Relaxed surfaces of Zr8N5 (P-4m2)

Miller indices refer to the conventional cell with roughly a = 4.6 Å, c = 9.3 Å. A slab's termination, or an adsorbate's site, needn't be the most stable one. Unless it was free, the lattice is the bulk crystal's, which may come from another functional.

A (112) slab (20 N and 32 Zr atoms), relaxed in RPBE:
52
Lattice="6.5037 0 0 0 11.4268 0 0 0 25.7586" pbc="T T F"
Zr 3.132 4.164 7.641
Zr 0.067 4.137 7.678
Zr 1.825 1.184 7.811
Zr 1.563 6.861 7.832
N 1.638 3.047 8.885
N 0.017 5.948 8.891
N 3.206 5.944 8.881
N 3.189 0.27 8.965
N 1.62 8.589 8.981
Zr 1.65 10.465 10.071
Zr 4.857 10.859 10.132
Zr 3.263 2.149 10.228
Zr 0.009 2.25 10.225
Zr 1.646 4.834 10.249
Zr 3.265 7.731 10.185
Zr 4.869 5.095 10.255
Zr 6.448 7.851 10.268
N 4.902 1.191 11.477
N 6.483 9.755 11.474
N 6.489 4.049 11.575
N 3.279 4.067 11.595
N 4.86 6.868 11.579
Zr 0.023 0.196 12.768
Zr 4.881 2.99 12.78
Zr 0.015 5.909 12.846
Zr 4.847 8.745 12.768
Zr 3.267 0.287 12.912
Zr 1.63 3.206 12.979
Zr 3.275 6 12.99
Zr 1.595 8.878 12.991
N 0.027 2.129 14.164
N 3.237 2.147 14.184
N 1.608 10.754 14.179
N 1.65 5.006 14.281
N 3.231 7.868 14.285
Zr 1.618 1.101 15.503
Zr 4.898 1.362 15.51
Zr 3.261 3.946 15.533
Zr 0.011 4.047 15.53
Zr 3.196 9.772 15.49
Zr 1.605 6.764 15.626
Zr 0.013 9.892 15.574
Zr 4.902 7.157 15.688
N 6.441 5.926 16.794
N 4.872 9.034 16.778
N 3.269 0.248 16.867
N 6.458 0.252 16.877
N 4.89 3.149 16.874
Zr 5.076 5.012 17.947
Zr 4.815 10.762 17.927
Zr 6.384 2.032 18.118
Zr 3.319 2.059 18.081

A (112) slab with CO added as an adsorbate (1 C, 20 N, 1 O and 32 Zr atoms), relaxed in RPBE with the first 30 atoms held:
54
Lattice="6.5037 0 0 0 11.4268 0 0 0 25.7586" pbc="T T F"
Zr 0.067 4.137 6.428
Zr 3.132 4.164 6.391
Zr 1.825 1.184 6.561
Zr 1.563 6.861 6.582
N 1.638 3.047 7.635
N 0.017 5.948 7.641
N 3.206 5.944 7.631
N 3.189 0.27 7.715
N 1.62 8.589 7.731
Zr 1.65 10.465 8.821
Zr 3.265 7.731 8.935
Zr 4.857 10.859 8.882
Zr 3.263 2.149 8.978
Zr 0.009 2.25 8.975
Zr 1.646 4.834 8.999
Zr 4.869 5.095 9.005
Zr 6.448 7.851 9.018
N 4.902 1.191 10.227
N 6.483 9.755 10.224
N 6.489 4.049 10.325
N 3.279 4.067 10.345
N 4.86 6.868 10.329
Zr 0.023 0.196 11.518
Zr 4.881 2.99 11.53
Zr 4.847 8.745 11.518
Zr 0.015 5.909 11.596
Zr 3.267 0.287 11.662
Zr 1.63 3.206 11.729
Zr 3.275 6 11.74
Zr 1.595 8.878 11.741
N 0.031 2.127 12.913
N 3.236 2.154 12.933
N 1.612 10.746 12.939
N 1.646 5.003 13.03
N 3.24 7.87 13.036
Zr 1.617 1.1 14.239
Zr 4.896 1.357 14.24
Zr 0.02 4.029 14.284
Zr 3.275 3.956 14.283
Zr 3.19 9.758 14.25
Zr 0.006 9.884 14.327
Zr 1.608 6.767 14.365
Zr 4.882 7.131 14.473
N 6.454 5.931 15.547
N 4.884 9.01 15.482
N 3.266 0.244 15.607
N 6.442 0.241 15.622
N 4.883 3.128 15.685
Zr 5.182 4.979 16.736
Zr 3.286 2.019 16.848
Zr 4.808 10.815 16.757
Zr 6.39 1.99 16.909
C 4.799 0.987 18.156
O 4.783 2.305 18.548

A (112) slab with CO added as an adsorbate (1 C, 20 N, 1 O and 32 Zr atoms), relaxed in RPBE with the first 30 atoms held:
54
Lattice="6.5037 0 0 0 11.4268 0 0 0 25.7586" pbc="T T F"
Zr 0.067 4.137 6.428
Zr 3.132 4.164 6.391
Zr 1.825 1.184 6.561
Zr 1.563 6.861 6.582
N 1.638 3.047 7.635
N 0.017 5.948 7.641
N 3.206 5.944 7.631
N 3.189 0.27 7.715
N 1.62 8.589 7.731
Zr 1.65 10.465 8.821
Zr 3.265 7.731 8.935
Zr 4.857 10.859 8.882
Zr 3.263 2.149 8.978
Zr 0.009 2.25 8.975
Zr 1.646 4.834 8.999
Zr 4.869 5.095 9.005
Zr 6.448 7.851 9.018
N 4.902 1.191 10.227
N 6.483 9.755 10.224
N 6.489 4.049 10.325
N 3.279 4.067 10.345
N 4.86 6.868 10.329
Zr 0.023 0.196 11.518
Zr 4.881 2.99 11.53
Zr 4.847 8.745 11.518
Zr 0.015 5.909 11.596
Zr 3.267 0.287 11.662
Zr 1.63 3.206 11.729
Zr 3.275 6 11.74
Zr 1.595 8.878 11.741
N 0.025 2.14 12.927
N 3.225 2.139 12.935
N 1.604 10.756 12.92
N 1.627 5.009 13.034
N 3.216 7.869 13.028
Zr 1.616 1.103 14.245
Zr 4.891 1.35 14.247
Zr 3.169 9.776 14.235
Zr 6.494 4.037 14.28
Zr 6.474 9.902 14.284
Zr 3.24 4.003 14.363
Zr 1.603 6.744 14.382
Zr 4.808 7.135 14.497
N 6.35 5.903 15.497
N 4.853 9.031 15.495
N 6.437 0.235 15.601
N 3.271 0.252 15.606
N 4.941 3.096 15.646
C 3.175 5.88 15.77
Zr 4.804 10.738 16.677
Zr 4.988 4.989 16.754
Zr 6.395 1.922 16.919
Zr 3.359 2.005 16.869
O 3.388 6.248 17.092
